Relaxed structures: LaNiAgSi2

One point defect at a time was put into LaNiAgSi2: Ni vacancy; Ag vacancy; La vacancy. The perfect cell has 30 atoms. Its lattice was held, and the atoms relaxed.

LaNiAgSi2 (P4/nmm), relaxed in PBEsol:
{"group": "P4/nmm", "origin": 2, "cell": {"a": 4.169, "c": 9.927}, "sites": [["Ag", "2a", 0.25, 0.75, 0], ["La", "2c", 0.25, 0.25, 0.7345], ["Ni", "2c", 0.25, 0.25, 0.3912], ["Si", "2b", 0.25, 0.75, 0.5], ["Si", "2c", 0.25, 0.25, 0.1588]]}

LaNiAgSi2 (P4/nmm), relaxed in r2SCAN+rVV10:
{"group": "P4/nmm", "origin": 2, "cell": {"a": 4.192, "c": 10.005}, "sites": [["Ag", "2a", 0.25, 0.75, 0], ["La", "2c", 0.25, 0.25, 0.7347], ["Ni", "2c", 0.25, 0.25, 0.3917], ["Si", "2b", 0.25, 0.75, 0.5], ["Si", "2c", 0.25, 0.25, 0.1596]]}

A neutral Ni vacancy in LaNiAgSi2 (P4/nmm), 30-atom cell, relaxed in r2SCAN:
{"group": "Cmm2", "cell": {"a": 5.949, "b": 17.846, "c": 10.04}, "sites": [["Ag", "4c", 0.25, 0.25, 0.9988], ["Ag", "8f", 0.2486, 0.4177, 0.0015], ["La", "2a", 0, 0, 0.2772], ["La", "2b", 0, 0.5, 0.7299], ["La", "4e", 0, 0.1642, 0.734], ["La", "4e", 0, 0.3298, 0.257], ["Ni", "2b", 0, 0.5, 0.3954], ["Ni", "4e", 0, 0.1652, 0.3921], ["Ni", "4e", 0, 0.3285, 0.6147], ["Si", "2a", 0, 0, 0.8447], ["Si", "2b", 0, 0.5, 0.163], ["Si", "4c", 0.25, 0.25, 0.4997], ["Si", "4e", 0, 0.1642, 0.1577], ["Si", "4e", 0, 0.3318, 0.8439], ["Si", "8f", 0.2229, 0.4068, 0.4947]]}

A neutral Ni vacancy in LaNiAgSi2 (P4/nmm), 30-atom cell, relaxed in PBEsol:
{"group": "Cmm2", "cell": {"a": 5.895, "b": 17.686, "c": 9.927}, "sites": [["Ag", "4c", 0.25, 0.25, 0.9999], ["Ag", "8f", 0.249, 0.4174, 0.0005], ["La", "2a", 0, 0, 0.2723], ["La", "2b", 0, 0.5, 0.7314], ["La", "4e", 0, 0.1652, 0.7341], ["La", "4e", 0, 0.3306, 0.2601], ["Ni", "2b", 0, 0.5, 0.3938], ["Ni", "4e", 0, 0.1647, 0.3915], ["Ni", "4e", 0, 0.3301, 0.6135], ["Si", "2a", 0, 0, 0.8411], ["Si", "2b", 0, 0.5, 0.1607], ["Si", "4c", 0.25, 0.25, 0.4993], ["Si", "4e", 0, 0.1649, 0.1574], ["Si", "4e", 0, 0.332, 0.8443], ["Si", "8f", 0.2318, 0.4103, 0.4974]]}

A neutral Ni vacancy in LaNiAgSi2 (P4/nmm), 30-atom cell, relaxed in r2SCAN+rVV10:
{"group": "Cmm2", "cell": {"a": 5.928, "b": 17.785, "c": 10.005}, "sites": [["Ag", "4c", 0.25, 0.25, 0.9991], ["Ag", "8f", 0.2486, 0.4176, 0.0013], ["La", "2a", 0, 0, 0.2757], ["La", "2b", 0, 0.5, 0.7305], ["La", "4e", 0, 0.1644, 0.7343], ["La", "4e", 0, 0.33, 0.2574], ["Ni", "2b", 0, 0.5, 0.3951], ["Ni", "4e", 0, 0.1651, 0.3918], ["Ni", "4e", 0, 0.3289, 0.6146], ["Si", "2a", 0, 0, 0.8439], ["Si", "2b", 0, 0.5, 0.1625], ["Si", "4c", 0.25, 0.25, 0.4996], ["Si", "4e", 0, 0.1643, 0.1576], ["Si", "4e", 0, 0.3318, 0.8441], ["Si", "8f", 0.2249, 0.4075, 0.4952]]}

A neutral Ag vacancy in LaNiAgSi2 (P4/nmm), 30-atom cell, relaxed in r2SCAN:
{"group": "C222", "cell": {"a": 5.949, "b": 17.846, "c": 10.04}, "sites": [["Ag", "2b", 0, 0.5, 0], ["Ag", "4g", 0, 0.1642, 0], ["Ag", "4g", 0, 0.3327, 0], ["La", "4k", 0.25, 0.25, 0.2643], ["La", "8l", 0.2465, 0.082, 0.7384], ["Ni", "4k", 0.25, 0.25, 0.6083], ["Ni", "8l", 0.2487, 0.4165, 0.3916], ["Si", "2c", 0, 0.5, 0.5], ["Si", "2d", 0, 0, 0.5], ["Si", "4h", 0, 0.1665, 0.5], ["Si", "4h", 0, 0.3337, 0.5], ["Si", "4k", 0.25, 0.25, 0.8402], ["Si", "8l", 0.2451, 0.415, 0.1589]]}

A neutral Ag vacancy in LaNiAgSi2 (P4/nmm), 30-atom cell, relaxed in PBEsol:
{"group": "C222", "cell": {"a": 5.895, "b": 17.686, "c": 9.927}, "sites": [["Ag", "2b", 0, 0.5, 0], ["Ag", "4g", 0, 0.1646, 0], ["Ag", "4g", 0, 0.3326, 0], ["La", "4k", 0.25, 0.25, 0.2646], ["La", "8l", 0.2472, 0.0823, 0.7376], ["Ni", "4k", 0.25, 0.25, 0.6091], ["Ni", "8l", 0.2491, 0.4168, 0.3901], ["Si", "2c", 0, 0.5, 0.5], ["Si", "2d", 0, 0, 0.5], ["Si", "4h", 0, 0.1664, 0.5], ["Si", "4h", 0, 0.3338, 0.5], ["Si", "4k", 0.25, 0.25, 0.8413], ["Si", "8l", 0.2459, 0.4155, 0.157]]}

A neutral Ag vacancy in LaNiAgSi2 (P4/nmm), 30-atom cell, relaxed in r2SCAN+rVV10:
{"group": "C222", "cell": {"a": 5.928, "b": 17.785, "c": 10.005}, "sites": [["Ag", "2b", 0, 0.5, 0], ["Ag", "4g", 0, 0.1645, 0], ["Ag", "4g", 0, 0.3326, 0], ["La", "4k", 0.25, 0.25, 0.2641], ["La", "8l", 0.2467, 0.0821, 0.7386], ["Ni", "4k", 0.25, 0.25, 0.6086], ["Ni", "8l", 0.2488, 0.4166, 0.391], ["Si", "2c", 0, 0.5, 0.5], ["Si", "2d", 0, 0, 0.5], ["Si", "4h", 0, 0.1664, 0.5], ["Si", "4h", 0, 0.3337, 0.5], ["Si", "4k", 0.25, 0.25, 0.8406], ["Si", "8l", 0.2456, 0.4153, 0.1581]]}

A neutral La vacancy in LaNiAgSi2 (P4/nmm), 30-atom cell, relaxed in r2SCAN:
{"group": "Cmm2", "cell": {"a": 5.949, "b": 17.846, "c": 10.04}, "sites": [["Ag", "4c", 0.25, 0.25, 0.0004], ["Ag", "8f", 0.2498, 0.0825, 0.0045], ["La", "2b", 0, 0.5, 0.7331], ["La", "4e", 0, 0.1665, 0.7342], ["La", "4e", 0, 0.3353, 0.2673], ["Ni", "2a", 0, 0, 0.6182], ["Ni", "2b", 0, 0.5, 0.3927], ["Ni", "4e", 0, 0.1673, 0.392], ["Ni", "4e", 0, 0.3365, 0.6025], ["Si", "2a", 0, 0, 0.8459], ["Si", "2b", 0, 0.5, 0.1654], ["Si", "4c", 0.25, 0.25, 0.5], ["Si", "4e", 0, 0.1638, 0.163], ["Si", "4e", 0, 0.3345, 0.8375], ["Si", "8f", 0.2295, 0.0777, 0.4919]]}

A neutral La vacancy in LaNiAgSi2 (P4/nmm), 30-atom cell, relaxed in PBEsol:
{"group": "Cmm2", "cell": {"a": 5.895, "b": 17.686, "c": 9.927}, "sites": [["Ag", "4c", 0.25, 0.25, 0.0003], ["Ag", "8f", 0.2498, 0.4173, 0.0037], ["La", "2b", 0, 0.5, 0.7329], ["La", "4e", 0, 0.1663, 0.734], ["La", "4e", 0, 0.3348, 0.2671], ["Ni", "2a", 0, 0, 0.6177], ["Ni", "2b", 0, 0.5, 0.391], ["Ni", "4e", 0, 0.1677, 0.3911], ["Ni", "4e", 0, 0.3361, 0.6048], ["Si", "2a", 0, 0, 0.8467], ["Si", "2b", 0, 0.5, 0.1631], ["Si", "4c", 0.25, 0.25, 0.5007], ["Si", "4e", 0, 0.1642, 0.1611], ["Si", "4e", 0, 0.3341, 0.8393], ["Si", "8f", 0.2341, 0.0789, 0.4929]]}

A neutral La vacancy in LaNiAgSi2 (P4/nmm), 30-atom cell, relaxed in r2SCAN+rVV10:
{"group": "Cmm2", "cell": {"a": 5.928, "b": 17.785, "c": 10.005}, "sites": [["Ag", "4c", 0.25, 0.25, 0.0004], ["Ag", "8f", 0.25, 0.0825, 0.0044], ["La", "2b", 0, 0.5, 0.7332], ["La", "4e", 0, 0.1665, 0.7344], ["La", "4e", 0, 0.3351, 0.267], ["Ni", "2a", 0, 0, 0.6185], ["Ni", "2b", 0, 0.5, 0.3924], ["Ni", "4e", 0, 0.1674, 0.3916], ["Ni", "4e", 0, 0.3366, 0.603], ["Si", "2a", 0, 0, 0.8462], ["Si", "2b", 0, 0.5, 0.1653], ["Si", "4c", 0.25, 0.25, 0.5001], ["Si", "4e", 0, 0.1635, 0.1627], ["Si", "4e", 0, 0.3345, 0.838], ["Si", "8f", 0.2298, 0.0778, 0.4918]]}
